Relaxed structures: Pm-3m HoTl(111) on Fddd TiSi2(001)

3 cells of HoTl(111) on 4 of TiSi2(001), with [11-2] along [110]; the film is strained by +4.5% and +3.9% in the plane and −2.4% along its normal. The learned potential PET-MAD placed the film on the substrate, for up to three pairs of terminations. DFT then relaxed up to 6 Å on each side of the interface, with the rest of the substrate held and the rest of the film rigid, and the same atoms of each slab alone.

The interface (18 Ho, 48 Si, 24 Ti and 18 Tl atoms), relaxed in r2SCAN+rVV10:
108
Lattice="9.513 0 0 4.7149 8.2623 0 0 0 38.4" pbc="T T F"
Si 2.381 1.488 7.217
Si 7.138 1.488 7.217
Si 4.732 2.642 7.219
Si 9.489 2.642 7.219
Ti 7.11 4.13 7.195
Ti 11.866 4.13 7.195
Si 4.739 5.619 7.217
Si 9.495 5.619 7.217
Si 7.09 6.773 7.219
Si 11.846 6.773 7.219
Ti 9.467 8.261 7.195
Ti 14.224 8.261 7.195
Ti 2.377 -0.001 9.298
Ti 7.134 -0.001 9.298
Si 4.777 1.376 9.326
Si 9.534 1.376 9.326
Si 2.334 2.752 9.324
Si 7.091 2.752 9.324
Ti 4.735 4.131 9.298
Ti 9.491 4.131 9.298
Si 7.135 5.507 9.326
Si 11.891 5.507 9.326
Si 4.692 6.883 9.324
Si 9.448 6.883 9.324
Si 1.158 0.661 11.431
Si 5.915 0.661 11.431
Ti 3.556 2.065 11.433
Ti 8.313 2.065 11.433
Si 5.951 3.47 11.43
Si 10.708 3.47 11.43
Si 3.515 4.792 11.431
Si 8.272 4.792 11.431
Ti 5.913 6.197 11.433
Ti 10.67 6.197 11.433
Si 8.309 7.601 11.43
Si 13.065 7.601 11.43
Si 8.319 0.653 13.545
Ti 5.93 2.071 13.531
Si 8.362 3.443 13.543
Si 5.864 4.814 13.543
Ti 3.546 6.18 13.547
Ti 8.287 6.203 13.523
Si 3.529 0.668 13.595
Ti 1.19 2.068 13.567
Si 3.572 3.472 13.585
Si 10.689 4.791 13.569
Si 5.926 7.614 13.554
Si 10.67 7.583 13.58
Si 7.131 1.331 15.588
Ti 7.087 4.115 15.583
Si 9.358 5.315 15.563
Si 7.097 6.972 15.626
Si 11.98 6.987 15.597
Si 2.429 1.484 15.738
Si 4.718 2.729 15.716
Ti 0.024 0.019 15.753
Si 9.503 2.691 15.769
Ti 11.876 4.166 15.768
Si 4.771 5.532 15.752
Ti 9.483 8.228 15.804
Si 10.639 6.114 17.278
Si 7.171 2.619 17.526
Si 7.199 5.654 17.572
Ti 7.141 0.001 17.786
Ti 2.327 0.084 17.783
Si 4.91 1.528 17.915
Ti 9.308 4.045 17.926
Ti 5.058 4.1 17.895
Si 4.75 6.792 17.93
Si 9.428 1.385 18.028
Si 2.365 2.792 17.961
Si 9.338 7.516 18.686
Ho 12.05 5.279 19.445
Ho 6.801 6.472 20.078
Ho 7.268 2.328 20.153
Tl 4.156 2.622 20.463
Ho 1.19 1.95 20.553
Tl 13.281 7.855 20.604
Tl 9.209 4.721 20.759
Ho 9.78 7.939 21.497
Ho 4.831 5.076 22.079
Tl 6.75 7.914 22.828
Tl 11.333 5.353 22.852
Tl 6.244 2.317 23.012
Ho 8.128 5.086 23.642
Ho 8.327 0.07 23.663
Ho 3.061 2.457 23.84
Tl 9.651 2.65 24.943
Tl 4.881 5.404 24.943
Tl 9.624 8.158 24.943
Ho 6.48 2.65 25.995
Ho 11.223 5.404 25.995
Ho 6.453 8.158 25.995
Tl 3.314 2.651 27.049
Tl 8.057 5.406 27.049
Tl 12.8 8.16 27.049
Ho 9.648 2.643 28.096
Ho 4.877 5.397 28.096
Ho 9.62 8.152 28.096
Tl 6.483 2.643 29.395
Tl 11.226 5.398 29.395
Tl 6.456 8.152 29.395
Ho 3.306 2.645 30.196
Ho 8.049 5.399 30.196
Ho 12.791 8.153 30.196
Tl 9.651 2.661 31.185
Tl 4.881 5.416 31.185
Tl 9.624 8.17 31.185

The strained slab of Pm-3m HoTl(111) alone (18 Ho and 18 Tl atoms), relaxed in r2SCAN+rVV10:
36
Lattice="9.513 0 0 4.7149 8.2623 0 0 0 25.6" pbc="T T F"
Ho 6.564 2.587 7.2
Ho 11.308 5.343 7.2
Ho 6.536 8.096 7.2
Tl 3.383 2.604 7.597
Tl 8.127 5.357 7.599
Tl 12.87 8.113 7.599
Ho 9.73 2.607 8.933
Ho 4.962 5.358 8.935
Ho 9.701 8.114 8.935
Tl 6.563 2.611 10.168
Tl 11.31 5.367 10.168
Tl 6.539 8.119 10.168
Ho 3.404 2.601 11.093
Ho 8.151 5.353 11.094
Ho 12.894 8.111 11.092
Tl 9.751 2.624 12.195
Tl 4.981 5.378 12.195
Tl 9.723 8.132 12.195
Ho 6.58 2.624 13.247
Ho 11.323 5.378 13.247
Ho 6.552 8.132 13.247
Tl 3.414 2.625 14.301
Tl 8.157 5.379 14.301
Tl 12.899 8.133 14.301
Ho 9.748 2.617 15.348
Ho 4.977 5.371 15.348
Ho 9.72 8.125 15.348
Tl 6.583 2.617 16.648
Tl 11.326 5.371 16.648
Tl 6.556 8.125 16.648
Ho 3.406 2.619 17.448
Ho 8.148 5.373 17.448
Ho 12.891 8.127 17.448
Tl 9.751 2.635 18.437
Tl 4.981 5.389 18.437
Tl 9.723 8.143 18.437

The interface (18 Ho, 48 Si, 24 Ti and 18 Tl atoms), relaxed in r2SCAN+rVV10:
108
Lattice="9.513 0 0 4.7149 8.2623 0 0 0 38.4" pbc="T T F"
Si 2.381 1.488 7.213
Si 7.138 1.488 7.213
Si 4.732 2.642 7.215
Si 9.489 2.642 7.215
Ti 7.11 4.13 7.191
Ti 11.866 4.13 7.191
Si 4.739 5.619 7.213
Si 9.495 5.619 7.213
Si 7.09 6.773 7.215
Si 11.846 6.773 7.215
Ti 9.467 8.261 7.191
Ti 14.224 8.261 7.191
Ti 2.377 -0.001 9.294
Ti 7.134 -0.001 9.294
Si 4.777 1.376 9.322
Si 9.534 1.376 9.322
Si 2.334 2.752 9.321
Si 7.091 2.752 9.321
Ti 4.735 4.131 9.294
Ti 9.491 4.131 9.294
Si 7.135 5.507 9.322
Si 11.891 5.507 9.322
Si 4.692 6.883 9.321
Si 9.448 6.883 9.321
Si 1.158 0.661 11.427
Si 5.915 0.661 11.427
Ti 3.556 2.065 11.429
Ti 8.313 2.065 11.429
Si 5.951 3.47 11.427
Si 10.708 3.47 11.427
Si 3.515 4.792 11.427
Si 8.272 4.792 11.427
Ti 5.913 6.197 11.429
Ti 10.67 6.197 11.429
Si 8.309 7.601 11.427
Si 13.065 7.601 11.427
Si 8.284 0.662 13.547
Ti 1.18 2.06 13.533
Si 3.576 3.473 13.549
Si 8.351 3.469 13.542
Ti 8.304 6.195 13.526
Si 5.945 7.6 13.528
Si 3.54 0.67 13.565
Ti 5.942 2.067 13.55
Si 5.893 4.804 13.551
Si 10.647 4.787 13.56
Ti 13.042 6.205 13.551
Si 10.7 7.599 13.585
Si 4.769 5.553 15.647
Si 7.076 6.893 15.621
Ti 4.714 8.231 15.646
Si 7.152 1.348 15.714
Si 2.394 1.451 15.677
Si 9.469 2.696 15.659
Si 4.709 2.757 15.664
Ti 2.36 4.127 15.712
Ti 7.117 4.127 15.665
Si 9.525 5.512 15.669
Ti 9.467 8.247 15.729
Si 11.826 6.847 15.763
Ti 2.528 0.075 17.744
Si 9.527 1.326 17.739
Ti 4.748 4.252 17.719
Si 7.15 5.646 17.701
Si 4.806 1.508 17.779
Si 6.933 2.714 17.825
Ti 9.391 4.053 17.755
Si 11.687 5.415 17.89
Si 9.409 6.712 17.904
Ti 11.832 8.257 17.934
Si 2.362 2.801 18.047
Si 5.073 7.058 17.975
Tl 3.914 5.971 20.088
Tl 7.877 3.437 20.181
Tl 8.626 8.01 20.225
Ho 4.635 2.721 20.335
Ho 0.801 0.839 20.39
Ho 10.329 5.417 20.474
Tl 6.923 0.305 21.672
Tl 6.888 5.853 21.984
Tl 2.089 3.088 22.146
Ho 3.777 0.276 23.115
Ho 8.299 2.984 23.072
Ho 3.731 5.888 23.055
Tl 0.531 0.362 24.02
Tl 5.227 3.063 24.003
Tl 10.017 5.791 24.019
Ho 6.855 0.32 25.142
Ho 2.085 3.074 25.142
Ho 6.827 5.828 25.142
Tl 3.684 0.32 26.194
Tl 8.427 3.074 26.194
Tl 3.656 5.828 26.194
Ho 0.503 0.319 27.349
Ho 5.245 3.073 27.349
Ho 9.988 5.827 27.349
Tl 6.852 0.323 28.224
Tl 2.081 3.077 28.224
Tl 6.824 5.831 28.224
Ho 3.682 0.322 29.468
Ho 8.425 3.076 29.468
Ho 3.655 5.83 29.468
Tl 0.521 0.321 30.807
Tl 5.264 3.075 30.807
Tl 10.007 5.829 30.807
Ho 6.858 0.324 31.226
Ho 2.087 3.078 31.226
Ho 6.83 5.832 31.226

The strained slab of Pm-3m HoTl(111) alone (18 Ho and 18 Tl atoms), relaxed in r2SCAN+rVV10:
36
Lattice="9.513 0 0 4.7149 8.2623 0 0 0 25.6" pbc="T T F"
Tl 3.742 0.293 7.166
Tl 8.484 3.047 7.165
Tl 3.713 5.801 7.166
Ho 0.562 0.297 8.302
Ho 5.303 3.054 8.303
Ho 10.045 5.808 8.302
Tl 6.901 0.307 9.038
Tl 2.128 3.06 9.039
Tl 6.872 5.814 9.046
Ho 3.727 0.311 10.272
Ho 8.47 3.064 10.271
Ho 3.697 5.818 10.272
Tl 0.554 0.323 11.405
Tl 5.296 3.077 11.406
Tl 10.039 5.832 11.406
Ho 6.889 0.328 12.35
Ho 2.119 3.082 12.35
Ho 6.861 5.836 12.35
Tl 3.718 0.328 13.402
Tl 8.461 3.082 13.402
Tl 3.69 5.836 13.402
Ho 0.537 0.326 14.557
Ho 5.279 3.08 14.557
Ho 10.022 5.834 14.557
Tl 6.885 0.33 15.432
Tl 2.115 3.084 15.432
Tl 6.858 5.839 15.432
Ho 3.716 0.329 16.677
Ho 8.459 3.083 16.677
Ho 3.688 5.837 16.677
Tl 0.555 0.329 18.015
Tl 5.298 3.083 18.015
Tl 10.04 5.837 18.015
Ho 6.892 0.331 18.434
Ho 2.121 3.085 18.434
Ho 6.864 5.839 18.434
